Relaxed structures from a DFT study of the intrinsic stacking fault on (111) in a random zinc-blende Ga0.5Al0.5As alloy

They can include metastable forms and reference structures, such as a clean host or a free molecule. Learned potentials proposed many of the starting structures, and made any amorphous part.

The alloy (36 Al, 72 As and 36 Ga atoms), relaxed in r2SCAN:
144
Lattice="12.0372 -6.9497 0 0 13.8994 0 -2.0062 1.1583 19.6869" pbc="T T T"
Al 8.03 -4.634 0.419
Al 2.001 -1.155 0.415
Al 6.02 -1.156 0.413
Ga 10.04 -1.159 0.421
Ga 0 2.319 0.428
Ga 4.012 2.316 0.423
Ga 8.027 2.316 0.42
Ga 2.001 5.786 0.427
Al 6.019 5.788 0.417
Ga 10.032 5.791 0.428
Al 0 9.269 0.418
Al 4.008 9.266 0.413
As 8.026 -4.631 2.886
As 6.018 -1.154 2.88
As 10.034 -1.159 2.888
As -0.001 2.313 2.891
As 4.011 2.317 2.891
As 8.026 2.318 2.885
As 2.003 5.791 2.892
As 6.019 5.795 2.882
As 10.032 5.79 2.892
As 0.002 9.263 2.887
As 4.01 9.269 2.88
As 2.003 12.74 2.883
Al 6.016 -3.469 3.7
Ga 10.036 -3.475 3.71
Al 4.007 -0.003 3.703
Al 8.028 0.001 3.7
Ga 2 3.474 3.708
Al 6.02 3.481 3.701
Ga 10.035 3.471 3.708
Ga -0.002 6.947 3.712
Al 4.011 6.954 3.701
Al 8.026 6.952 3.704
Ga 2.003 10.426 3.712
Ga 0 13.897 3.71
As 6.02 -3.473 6.157
As 10.029 -3.474 6.167
As 4.015 0.004 6.16
As 8.024 -0.001 6.158
As 2.009 3.476 6.165
As 6.017 3.474 6.16
As 10.033 3.474 6.164
As 0.001 6.95 6.168
As 4.014 6.95 6.159
As 8.024 6.952 6.161
As 2.005 10.423 6.168
As -0.002 13.898 6.165
Ga 10.032 -5.79 6.981
Ga 4.013 -2.314 6.981
Al 8.022 -2.313 6.981
Ga 2.005 1.158 6.978
Al 6.024 1.16 6.983
Ga 10.027 1.155 6.982
Ga -0.001 4.631 6.981
Al 4.015 4.637 6.982
Ga 8.026 4.632 6.979
Al 2.012 8.105 6.981
Al 6.018 8.113 6.982
Al 0.001 11.583 6.981
As 10.033 -5.792 9.44
As 4.013 -2.316 9.438
As 8.028 -2.319 9.437
As 2.008 1.158 9.438
As 6.019 1.159 9.438
As 10.035 1.158 9.44
As 0.001 4.632 9.439
As 4.014 4.633 9.437
As 8.025 4.632 9.437
As 2.007 8.109 9.438
As 6.021 8.105 9.438
As 0.001 11.582 9.437
Ga 8.024 -4.633 10.259
Ga 6.023 -1.16 10.256
Ga 10.03 -1.158 10.255
Al 0.003 2.315 10.256
Al 4.012 2.319 10.256
Ga 8.026 2.314 10.256
Ga 2.006 5.792 10.258
Al 6.019 5.789 10.258
Al 10.031 5.789 10.253
Al 0.003 9.268 10.26
Ga 4.016 9.267 10.257
Al 2.005 12.74 10.254
As 8.023 -4.633 12.716
As 2.005 -1.155 12.711
As 6.016 -1.157 12.714
As 10.03 -1.158 12.715
As -0.001 2.316 12.714
As 4.01 2.315 12.712
As 8.025 2.319 12.714
As 2.002 5.792 12.717
As 6.017 5.792 12.713
As 10.03 5.793 12.712
As -0.003 9.267 12.715
As 4.009 9.265 12.715
Al 10.032 -3.476 13.532
Al 4.01 0 13.533
Al 8.023 0.002 13.528
Ga 2.008 3.473 13.533
Ga 6.017 3.475 13.532
Ga 10.031 3.479 13.535
Al 4.011 6.946 13.533
Ga 8.025 6.947 13.532
Al -0.005 6.951 13.533
Ga 2.002 10.429 13.532
Al 6.013 10.426 13.528
Ga 0 13.897 13.537
As 6.02 -3.476 15.987
As 10.03 -3.473 15.99
As -0.001 0.003 15.991
As 4.017 0 15.988
As 8.026 -0.001 15.986
As 2.003 3.475 15.991
As 6.022 3.473 15.989
As 10.03 3.476 15.991
As 0.001 6.947 15.989
As 4.01 6.948 15.988
As 8.025 6.95 15.99
As 2.009 10.42 15.989
Al 10.027 -5.789 16.814
Ga 4.012 -2.314 16.813
Al 8.024 -2.314 16.817
Ga 2.012 1.157 16.811
Ga 6.021 1.159 16.816
Ga 10.031 1.157 16.814
Al -0.004 4.633 16.817
Ga 4.013 4.624 16.811
Al 8.023 4.636 16.814
Al 2.003 8.103 16.818
Al 6.016 8.106 16.813
Ga 0.005 11.583 16.806
As 10.027 -5.788 19.28
As 4.014 -2.319 19.28
As 8.027 -2.316 19.282
As 2.004 1.159 19.279
As 6.025 1.157 19.281
As 10.034 1.161 19.282
As 0 4.631 19.283
As 4.012 4.628 19.28
As 8.024 4.635 19.28
As 2.004 8.105 19.281
As 6.019 8.107 19.279
As -0.001 11.586 19.277

The alloy (36 Al, 72 As and 36 Ga atoms), relaxed in r2SCAN:
144
Lattice="12.0372 -6.9497 0 0 13.8994 0 0 -2.3166 19.6867" pbc="T T T"
Al 8.028 -4.631 0.417
Ga 2.006 -1.156 0.421
Ga 6.018 -1.159 0.42
Ga 10.034 -1.157 0.419
Ga 0.008 2.315 0.429
Ga 4.009 2.311 0.424
Al 8.026 2.314 0.416
Al 2.007 5.79 0.421
Al 6.015 5.791 0.413
Al 10.036 5.792 0.422
Ga 0.002 9.267 0.421
Al 4.008 9.268 0.417
As 8.024 -4.629 2.883
As 2.006 -1.162 2.886
As 6.017 -1.158 2.889
As 10.033 -1.156 2.885
As 0.003 2.314 2.892
As 4.01 2.315 2.89
As 8.025 2.321 2.882
As 2.006 5.787 2.889
As 6.016 5.792 2.88
As 10.033 5.793 2.888
As 0.002 9.265 2.889
As 4.009 9.265 2.884
Al 6.013 -3.477 3.704
Al 10.033 -3.473 3.701
Ga 0.007 -0.002 3.711
Ga 4.006 -0.003 3.707
Al 8.026 0.006 3.7
Ga 2.005 3.471 3.712
Al 6.017 3.477 3.702
Al 10.034 3.476 3.703
Ga 0.003 6.947 3.709
Ga 4.009 6.95 3.712
Al 8.022 6.954 3.7
Ga 2.006 10.422 3.71
As 12.036 -6.95 6.167
As 6.022 -3.472 6.161
As 10.03 -3.476 6.159
As 4.015 0 6.164
As 8.023 -0.001 6.159
As 2.008 3.474 6.168
As 6.021 3.474 6.159
As 10.031 3.476 6.161
As 0.002 6.949 6.164
As 4.012 6.948 6.168
As 8.027 6.95 6.158
As 2.005 10.423 6.165
Al 10.029 -5.789 6.981
Ga 4.011 -2.317 6.978
Al 8.03 -2.315 6.984
Ga 12.034 -2.32 6.981
Ga 2.005 1.155 6.981
Al 6.021 1.161 6.981
Ga 10.032 1.157 6.98
Al 4.019 4.63 6.982
Al 8.024 4.637 6.982
Al 2.008 8.108 6.981
Ga 6.02 8.11 6.981
Ga 0.001 11.583 6.982
As 10.032 -5.791 9.437
As 4.013 -2.314 9.438
As 8.024 -2.313 9.439
As 2.005 1.16 9.44
As 6.018 1.161 9.437
As 10.03 1.16 9.437
As 0.002 4.636 9.44
As 4.012 4.637 9.439
As 8.026 4.633 9.438
As 2.006 8.11 9.437
As 6.018 8.111 9.439
As 0 11.585 9.441
Ga 8.028 -4.633 10.256
Ga 12.035 -4.63 10.255
Al 2.008 -1.157 10.256
Al 6.017 -1.154 10.257
Ga 10.031 -1.159 10.256
Ga 4.011 2.319 10.258
Al 8.024 2.316 10.257
Al 12.036 2.316 10.253
Al 2.008 5.796 10.26
Ga 6.021 5.794 10.258
Ga 10.029 5.793 10.259
Al 4.01 9.268 10.254
As 8.024 -4.634 12.715
As 2.008 -1.162 12.714
As 6.018 -1.162 12.712
As 10.032 -1.159 12.714
As 0 2.315 12.714
As 4.01 2.315 12.717
As 8.025 2.314 12.713
As 2.005 5.789 12.715
As 6.017 5.788 12.715
As 10.031 5.789 12.716
As 0.001 9.265 12.713
As 4.013 9.267 12.712
Al 6.018 -3.476 13.533
Al 10.031 -3.475 13.528
Al 0.002 -0.004 13.531
Ga 4.016 -0.003 13.534
Ga 8.024 -0.001 13.532
Al 2.003 3.474 13.533
Al 6.018 3.469 13.532
Ga 10.032 3.47 13.532
Al 8.021 6.949 13.528
Ga 0.001 6.951 13.534
Ga 4.009 6.952 13.532
Ga 2.008 10.42 13.537
As 12.036 -6.948 15.988
As 6.021 -3.475 15.988
As 10.03 -3.475 15.986
As 4.009 0 15.991
As 8.028 -0.002 15.989
As 2.005 3.473 15.99
As 6.016 3.475 15.988
As 10.031 3.477 15.991
As 4.013 6.948 15.99
As -0.001 6.952 15.99
As 8.025 6.951 15.987
As 2.007 10.428 15.992
Al 10.03 -5.788 16.817
Ga 4.018 -2.318 16.813
Ga 8.024 -2.318 16.815
Ga 12.034 -2.313 16.814
Al 2.002 1.157 16.817
Ga 6.018 1.151 16.81
Al 10.032 1.16 16.814
Al 4.009 4.631 16.816
Al 8.022 4.633 16.813
Ga 2.008 8.11 16.808
Ga 6.016 8.113 16.814
Al 0 11.586 16.813
As 10.037 -5.792 19.281
As 4.013 -2.319 19.281
As 8.025 -2.319 19.281
As 2.007 1.158 19.282
As 6.017 1.154 19.279
As 10.031 1.159 19.279
As 0.002 4.634 19.282
As 4.009 4.635 19.28
As 8.026 4.632 19.279
As 2.005 8.111 19.278
As 6.017 8.108 19.281
As 0 11.585 19.28

The alloy (36 Al, 72 As and 36 Ga atoms), relaxed in r2SCAN:
144
Lattice="12.0372 -6.9497 0 0 13.8994 0 2.0062 1.1583 19.687" pbc="T T T"
Al 12.042 -4.633 0.423
Al 6.015 -1.157 0.413
Al 10.033 -1.156 0.415
Ga 4.012 2.318 0.422
Ga 8.024 2.317 0.424
Ga 12.041 2.318 0.418
Ga 2.013 5.791 0.425
Ga 6.014 5.784 0.425
Al 10.031 5.787 0.421
Al 4.013 9.265 0.419
Al 8.022 9.265 0.414
Ga 2.007 12.741 0.421
As 12.039 -4.631 2.889
As 6.016 -1.16 2.882
As 10.031 -1.153 2.882
As 4.012 2.312 2.887
As 8.024 2.317 2.891
As 12.04 2.319 2.885
As 2.009 5.79 2.89
As 6.016 5.789 2.891
As 10.032 5.796 2.885
As 4.014 9.263 2.887
As 8.022 9.269 2.881
As 2.008 12.74 2.888
Al 10.028 -3.469 3.7
Ga 4.013 -0.003 3.709
Al 8.019 -0.003 3.703
Al 12.04 0.002 3.701
Ga 2.013 3.474 3.711
Ga 6.012 3.473 3.708
Al 10.033 3.482 3.701
Ga 4.011 6.947 3.711
Al 8.023 6.953 3.702
Al 12.041 6.952 3.704
Ga 2.01 10.422 3.708
Ga 6.015 10.426 3.712
As 10.033 -3.473 6.158
As 4.011 -0.001 6.164
As 8.029 0.004 6.161
As 12.037 0 6.158
As 2.005 3.476 6.167
As 6.022 3.476 6.165
As 10.03 3.474 6.159
As 4.014 6.95 6.167
As 8.027 6.95 6.159
As 12.038 6.952 6.162
As 2.009 10.424 6.164
As 6.019 10.423 6.168
Ga 8.026 -2.314 6.981
Al 12.035 -2.313 6.98
Ga 2.007 1.159 6.982
Ga 6.017 1.158 6.977
Al 10.037 1.16 6.984
Ga 4.011 4.631 6.981
Al 8.028 4.637 6.981
Ga 12.039 4.632 6.98
Ga 2.003 8.105 6.981
Al 6.025 8.105 6.982
Al 10.031 8.113 6.982
Al 4.014 11.584 6.981
As 8.023 -2.317 9.439
As 12.037 -2.319 9.437
As 2.005 1.158 9.44
As 6.017 1.158 9.438
As 10.028 1.159 9.439
As 4.01 4.632 9.439
As 8.023 4.633 9.437
As 12.034 4.632 9.438
As 2.007 8.108 9.44
As 6.017 8.109 9.439
As 10.03 8.105 9.438
As 4.01 11.582 9.437
Ga 12.034 -4.633 10.259
Al 6.015 -1.159 10.254
Ga 10.033 -1.16 10.256
Al 4.013 2.315 10.256
Al 8.022 2.319 10.257
Ga 12.036 2.314 10.256
Ga 2.003 5.792 10.254
Ga 6.016 5.792 10.258
Al 10.029 5.789 10.258
Al 4.013 9.268 10.26
Ga 8.026 9.267 10.258
Al 2.004 12.739 10.253
As 12.039 -4.633 12.716
As 6.021 -1.155 12.711
As 10.032 -1.157 12.715
As 4.015 2.316 12.714
As 8.026 2.315 12.712
As 12.04 2.319 12.714
As 2.008 5.792 12.714
As 6.018 5.792 12.717
As 10.033 5.792 12.713
As 4.013 9.267 12.714
As 8.025 9.265 12.716
As 2.008 12.743 12.712
Al 10.028 -3.474 13.528
Ga 4.015 -0.002 13.536
Al 8.025 0 13.533
Al 12.039 0.002 13.528
Al 2.01 3.473 13.532
Ga 6.023 3.473 13.534
Ga 10.031 3.475 13.532
Al 8.026 6.946 13.533
Ga 12.04 6.947 13.532
Al 4.01 6.951 13.532
Ga 2.008 10.429 13.534
Ga 6.017 10.429 13.533
As 10.03 -3.476 15.987
As 4.011 0.001 15.991
As 8.026 0 15.988
As 12.037 0 15.986
As 2.005 3.476 15.989
As 6.015 3.475 15.991
As 10.033 3.474 15.989
As 4.012 6.947 15.989
As 8.021 6.948 15.989
As 12.036 6.95 15.991
As 2.005 10.426 15.99
As 6.018 10.42 15.99
Ga 8.021 -2.315 16.812
Al 12.034 -2.315 16.817
Al 2.005 1.159 16.814
Ga 6.02 1.157 16.812
Ga 10.03 1.16 16.814
Al 4.009 4.635 16.817
Ga 8.025 4.626 16.812
Al 12.036 4.633 16.814
Ga 2.007 8.111 16.814
Al 6.015 8.102 16.817
Al 10.025 8.105 16.814
Ga 4.014 11.584 16.809
As 8.023 -2.316 19.28
As 12.039 -2.318 19.281
As 2.004 1.158 19.28
As 6.016 1.16 19.28
As 10.03 1.16 19.28
As 4.013 4.635 19.282
As 8.025 4.629 19.281
As 12.037 4.631 19.279
As 2.012 8.109 19.281
As 6.02 8.108 19.281
As 10.03 8.103 19.28
As 4.015 11.583 19.279

The alloy (36 Al, 72 As and 36 Ga atoms), relaxed in r2SCAN:
144
Lattice="12.0372 -6.9497 0 0 13.8994 0 0 -2.3166 19.6868" pbc="T T T"
Al 10.035 -5.793 0.409
Al 4.01 -2.314 0.403
Al 8.026 -2.317 0.404
Ga 2.008 1.16 0.407
Ga 6.014 1.162 0.399
Ga 10.031 1.158 0.402
Ga 0.001 4.636 0.406
Ga 4.008 4.631 0.405
Al 8.026 4.633 0.407
Al 2.005 8.108 0.406
Al 6.018 8.104 0.405
Ga 0.005 11.584 0.404
As 10.034 -5.794 2.872
As 4.011 -2.315 2.87
As 8.023 -2.322 2.869
As 2.008 1.163 2.874
As 6.016 1.157 2.868
As 10.032 1.156 2.871
As -0.001 4.635 2.872
As 4.011 4.635 2.872
As 8.026 4.63 2.87
As 2.004 8.114 2.873
As 6.018 8.107 2.871
As 0.003 11.583 2.872
Al 6.013 -3.477 3.699
Al 10.034 -3.477 3.695
Ga 0.009 -0.001 3.7
Ga 4.007 0 3.7
Al 8.025 -0.005 3.691
Ga 2.004 3.48 3.699
Al 6.017 3.473 3.693
Al 10.036 3.472 3.694
Ga 0.002 6.95 3.7
Al 8.024 6.947 3.696
Ga 4.008 6.952 3.7
Ga 2.007 10.432 3.704
As 6.019 -3.473 6.165
As 10.032 -3.476 6.161
As -0.001 -0.002 6.167
As 4.013 0.001 6.167
As 8.024 0 6.159
As 2.005 3.476 6.166
As 6.021 3.474 6.159
As 10.034 3.475 6.162
As 0.001 6.947 6.166
As 4.012 6.949 6.167
As 8.025 6.95 6.161
As 2.005 10.427 6.168
Al 10.03 -5.79 6.98
Ga 4.01 -2.315 6.985
Al 8.03 -2.315 6.983
Ga 12.034 -2.319 6.988
Ga 2.004 1.157 6.984
Al 6.021 1.161 6.981
Ga 10.033 1.156 6.985
Al 4.018 4.63 6.98
Al 8.025 4.635 6.982
Al 2.008 8.109 6.98
Ga 6.019 8.109 6.988
Ga 0.002 11.584 6.988
As 10.032 -5.793 9.437
As 4.013 -2.317 9.444
As 8.023 -2.316 9.439
As 2.005 1.159 9.442
As 6.019 1.158 9.437
As 10.03 1.157 9.441
As 0.003 4.634 9.445
As 4.012 4.634 9.438
As 8.026 4.63 9.439
As 2.006 8.107 9.437
As 6.018 8.108 9.444
As 0 11.583 9.446
Ga 8.029 -4.634 10.258
Ga 12.034 -4.632 10.257
Al 2.007 -1.158 10.258
Al 6.019 -1.154 10.259
Ga 10.03 -1.161 10.258
Ga 4.012 2.318 10.259
Al 8.023 2.315 10.26
Al 2.01 5.794 10.262
Ga 6.021 5.791 10.26
Ga 10.028 5.792 10.261
Al 0 9.264 10.256
Al 4.009 9.266 10.258
As 8.024 -4.63 12.717
As 2.007 -1.158 12.716
As 6.018 -1.158 12.715
As 10.032 -1.155 12.716
As 0 2.318 12.717
As 4.01 2.319 12.717
As 8.025 2.318 12.715
As 2.006 5.793 12.717
As 6.017 5.791 12.717
As 10.031 5.792 12.718
As 0.002 9.269 12.715
As 4.014 9.27 12.715
Al 6.018 -3.473 13.536
Al 10.03 -3.472 13.529
Al 0.002 -0.001 13.534
Ga 4.016 0 13.535
Ga 8.024 0.002 13.535
Al 2.003 3.476 13.534
Al 6.018 3.471 13.534
Ga 10.033 3.472 13.534
Ga 0.001 6.954 13.536
Ga 4.009 6.954 13.537
Al 8.021 6.952 13.531
Ga 2.008 10.423 13.539
As 12.035 -6.951 15.992
As 6.021 -3.477 15.992
As 10.029 -3.477 15.988
As 4.009 -0.001 15.992
As 8.027 -0.002 15.992
As 2.005 3.472 15.992
As 6.016 3.472 15.99
As 10.032 3.474 15.994
As 0 6.949 15.992
As 4.014 6.944 15.994
As 8.024 6.948 15.989
As 2.008 10.424 15.994
Al 10.03 -5.79 16.813
Ga 4.018 -2.317 16.81
Ga 8.024 -2.315 16.812
Ga 12.033 -2.317 16.81
Al 2.002 1.158 16.811
Ga 6.017 1.15 16.807
Al 10.033 1.158 16.809
Al 4.01 4.626 16.813
Al 8.021 4.631 16.809
Ga 2.009 8.107 16.805
Ga 6.017 8.109 16.811
Al 0.001 11.581 16.809
As 10.032 -5.793 19.267
As 4.011 -2.315 19.267
As 8.023 -2.315 19.267
As 2.004 1.159 19.267
As 6.019 1.16 19.265
As 10.032 1.16 19.265
As 0.001 4.635 19.268
As 4.01 4.635 19.268
As 8.027 4.633 19.266
As 2.009 8.107 19.266
As 6.017 8.107 19.269
As 0.001 11.584 19.266

The alloy (36 Al, 72 As and 36 Ga atoms), relaxed in r2SCAN:
144
Lattice="12.0372 -6.9497 0 0 13.8994 0 2.0062 1.1583 19.687" pbc="T T T"
Al 8.024 -2.318 0.405
Ga 12.037 -2.317 0.405
Ga 2.009 1.161 0.406
Ga 6.013 1.163 0.4
Ga 10.03 1.158 0.399
Ga 4.01 4.629 0.406
Al 8.024 4.632 0.409
Ga 12.041 4.631 0.404
Al 2.007 8.108 0.405
Al 6.017 8.105 0.404
Al 10.032 8.106 0.408
Al 4.011 11.584 0.402
As 8.022 -2.319 2.87
As 12.038 -2.317 2.872
As 2.008 1.16 2.872
As 6.017 1.159 2.87
As 10.03 1.153 2.869
As 4.013 4.638 2.874
As 8.021 4.631 2.872
As 12.039 4.631 2.872
As 2.008 8.11 2.871
As 6.017 8.109 2.871
As 10.031 8.103 2.871
As 4.011 11.588 2.871
Al 10.03 -3.478 3.693
Ga 4.013 0.007 3.7
Al 8.021 -0.003 3.694
Al 12.043 0.001 3.694
Ga 2.012 3.475 3.697
Ga 6.011 3.472 3.701
Al 10.031 3.47 3.691
Al 8.022 6.948 3.697
Al 12.042 6.948 3.695
Ga 4.011 6.954 3.704
Ga 2.009 10.425 3.703
Ga 6.014 10.426 3.704
As 10.032 -3.473 6.16
As 4.012 0.003 6.166
As 8.026 0.003 6.162
As 12.037 -0.001 6.16
As 2.005 3.474 6.165
As 6.019 3.476 6.167
As 10.032 3.474 6.16
As 8.028 6.949 6.162
As 4.012 6.951 6.169
As 12.041 6.95 6.163
As 2.009 10.423 6.168
As 6.019 10.425 6.169
Ga 8.026 -2.314 6.987
Al 12.036 -2.314 6.98
Ga 2.009 1.16 6.987
Ga 6.017 1.159 6.985
Al 10.036 1.16 6.983
Ga 4.01 4.631 6.985
Al 8.028 4.635 6.981
Ga 12.04 4.631 6.986
Ga 2.002 8.105 6.988
Al 6.025 8.106 6.982
Al 10.032 8.111 6.982
Al 4.014 11.586 6.981
As 8.025 -2.315 9.443
As 12.039 -2.318 9.437
As 2.007 1.16 9.445
As 6.02 1.159 9.444
As 10.03 1.16 9.439
As 4.012 4.634 9.442
As 8.025 4.634 9.437
As 12.037 4.633 9.442
As 2.009 8.11 9.445
As 6.019 8.11 9.439
As 10.033 8.106 9.439
As 4.013 11.584 9.438
Ga 12.034 -4.632 10.261
Al 6.016 -1.158 10.258
Ga 10.035 -1.159 10.258
Al 4.014 2.317 10.258
Al 8.025 2.321 10.259
Ga 12.036 2.314 10.259
Ga 2.003 5.792 10.257
Ga 6.018 5.793 10.259
Al 10.03 5.79 10.26
Al 4.016 9.27 10.262
Ga 8.028 9.266 10.26
Al 2.006 12.739 10.256
As 12.036 -4.635 12.718
As 6.019 -1.158 12.715
As 10.028 -1.158 12.717
As 4.012 2.314 12.716
As 8.023 2.314 12.715
As 12.036 2.317 12.716
As 2.004 5.79 12.716
As 6.015 5.791 12.717
As 10.03 5.79 12.715
As 4.01 9.265 12.716
As 8.021 9.263 12.718
As 2.006 12.741 12.715
Al 10.026 -3.475 13.531
Ga 4.013 -0.004 13.539
Al 8.023 0 13.536
Al 12.035 0.001 13.529
Al 2.007 3.472 13.533
Ga 6.02 3.473 13.535
Ga 10.03 3.475 13.535
Al 4.008 6.949 13.534
Al 8.023 6.944 13.534
Ga 12.038 6.945 13.534
Ga 2.006 10.427 13.536
Ga 6.015 10.428 13.537
As 10.032 -3.474 15.989
As 4.016 0.003 15.994
As 8.029 0.001 15.992
As 12.037 0.001 15.988
As 2.006 3.476 15.992
As 6.017 3.477 15.992
As 10.035 3.475 15.993
As 4.013 6.949 15.991
As 8.024 6.949 15.99
As 12.039 6.951 15.993
As 2.008 10.426 15.991
As 6.022 10.422 15.995
Ga 8.024 -2.313 16.81
Al 12.037 -2.313 16.813
Al 2.009 1.159 16.809
Ga 6.025 1.159 16.809
Ga 10.032 1.162 16.813
Al 4.009 4.635 16.811
Ga 8.024 4.627 16.808
Al 12.041 4.635 16.809
Ga 2.003 8.109 16.81
Al 6.017 8.102 16.814
Al 10.029 8.108 16.809
Ga 4.016 11.584 16.805
As 8.023 -2.318 19.269
As 12.036 -2.319 19.267
As 2.007 1.158 19.266
As 6.017 1.158 19.267
As 10.028 1.158 19.268
As 4.011 4.633 19.267
As 8.025 4.634 19.267
As 12.036 4.634 19.265
As 2.007 8.108 19.267
As 6.017 8.108 19.268
As 10.032 8.106 19.266
As 4.015 11.581 19.266

The alloy (36 Al, 72 As and 36 Ga atoms), relaxed in r2SCAN:
144
Lattice="12.0372 -6.9497 0 0 13.8994 0 -2.0062 1.1583 19.6868" pbc="T T T"
Al 10.036 -5.791 0.409
Al 4.01 -2.317 0.402
Al 8.028 -2.318 0.404
Ga 2.006 1.16 0.407
Ga 6.017 1.161 0.397
Ga 10.033 1.159 0.402
Ga -0.001 4.635 0.407
Ga 4.009 4.628 0.405
Al 8.029 4.632 0.409
Al 2.003 8.108 0.405
Al 6.02 8.103 0.404
Ga 0.004 11.581 0.406
As 10.032 -5.791 2.873
As 8.027 -2.319 2.869
As 2.006 1.159 2.873
As 6.018 1.154 2.867
As 10.032 1.158 2.87
As -0.001 4.639 2.874
As 4.011 4.632 2.872
As 8.026 4.632 2.873
As 2.003 8.11 2.87
As 6.021 8.104 2.869
As 0.001 11.587 2.874
As 4.011 11.581 2.869
Ga 10.038 -3.476 3.703
Ga 0.001 0.007 3.701
Al 4.01 -0.003 3.695
Al 8.027 -0.002 3.692
Ga 2 3.475 3.697
Al 6.02 3.47 3.693
Ga 10.035 3.472 3.699
Al 8.03 6.948 3.7
Ga -0.003 6.954 3.703
Al 4.009 6.951 3.693
Ga 2.003 10.426 3.702
Al 6.018 10.422 3.694
As 6.019 -3.474 6.16
As 10.03 -3.475 6.169
As 0 0.002 6.166
As 4.013 0.003 6.163
As 8.024 0 6.159
As 2.006 3.477 6.165
As 6.018 3.474 6.16
As 10.033 3.473 6.165
As 4.014 6.949 6.159
As -0.002 6.951 6.168
As 8.027 6.951 6.166
As 2.006 10.425 6.168
Ga 10.033 -5.79 6.988
Ga 4.013 -2.314 6.988
Al 8.022 -2.313 6.98
Ga 2.004 1.16 6.984
Al 6.024 1.16 6.984
Ga 10.026 1.156 6.988
Ga -0.002 4.632 6.985
Al 4.014 4.636 6.98
Ga 8.027 4.63 6.985
Al 2.012 8.106 6.98
Al 6.018 8.111 6.983
Al 0.001 11.585 6.981
As 10.03 -5.79 9.445
As 4.011 -2.316 9.444
As 8.025 -2.317 9.437
As 2.007 1.159 9.443
As 6.017 1.16 9.44
As 10.032 1.16 9.445
As -0.002 4.635 9.442
As 4.012 4.634 9.437
As 8.024 4.633 9.442
As 2.006 8.11 9.438
As 6.019 8.106 9.44
As -0.001 11.583 9.437
Ga 8.021 -4.632 10.261
Ga 6.022 -1.159 10.259
Ga 10.027 -1.157 10.257
Al 0.001 2.317 10.258
Al 4.012 2.321 10.259
Ga 8.023 2.315 10.259
Ga 2.005 5.793 10.259
Al 6.017 5.79 10.259
Al 10.03 5.789 10.256
Al 0.003 9.27 10.261
Ga 4.015 9.266 10.26
Al 2.003 12.741 10.257
As 8.026 -4.635 12.718
As 2.009 -1.157 12.714
As 6.019 -1.159 12.717
As 10.032 -1.16 12.717
As 0.003 2.314 12.716
As 4.014 2.314 12.714
As 8.027 2.317 12.717
As 2.006 5.791 12.717
As 6.021 5.79 12.715
As 10.034 5.791 12.715
As 0.001 9.265 12.716
As 4.012 9.263 12.718
Al 10.034 -3.478 13.534
Al 4.013 0 13.535
Al 8.025 0.001 13.529
Ga 2.01 3.473 13.535
Ga 6.019 3.475 13.535
Ga 10.033 3.477 13.536
Al -0.002 6.949 13.534
Al 4.013 6.944 13.534
Ga 8.028 6.945 13.535
Ga 2.004 10.428 13.536
Al 6.016 10.424 13.531
Ga 0.003 13.896 13.539
As 6.017 -3.474 15.99
As 10.028 -3.474 15.992
As 0 0.003 15.993
As 4.014 0.001 15.992
As 8.021 0.001 15.988
As 2.001 3.476 15.992
As 6.02 3.476 15.992
As 10.03 3.476 15.992
As -0.003 6.949 15.991
As 4.008 6.95 15.99
As 8.024 6.951 15.994
As 2.006 10.422 15.994
Al 10.031 -5.791 16.809
Ga 4.009 -2.313 16.81
Al 8.022 -2.313 16.813
Ga 2.01 1.159 16.81
Ga 6.017 1.162 16.812
Ga 10.026 1.159 16.81
Al -0.006 4.635 16.811
Ga 4.01 4.627 16.807
Al 8.026 4.634 16.809
Al 2.002 8.103 16.813
Al 6.014 8.107 16.81
Ga 0.002 11.584 16.805
As 10.032 -5.792 19.267
As 8.026 -2.319 19.268
As 2.005 1.158 19.267
As 6.019 1.158 19.267
As 10.032 1.158 19.267
As -0.002 4.633 19.267
As 4.015 4.635 19.266
As 8.026 4.634 19.266
As 2.004 8.108 19.267
As 6.023 8.106 19.267
As 0.002 11.581 19.265
As 4.012 11.582 19.269
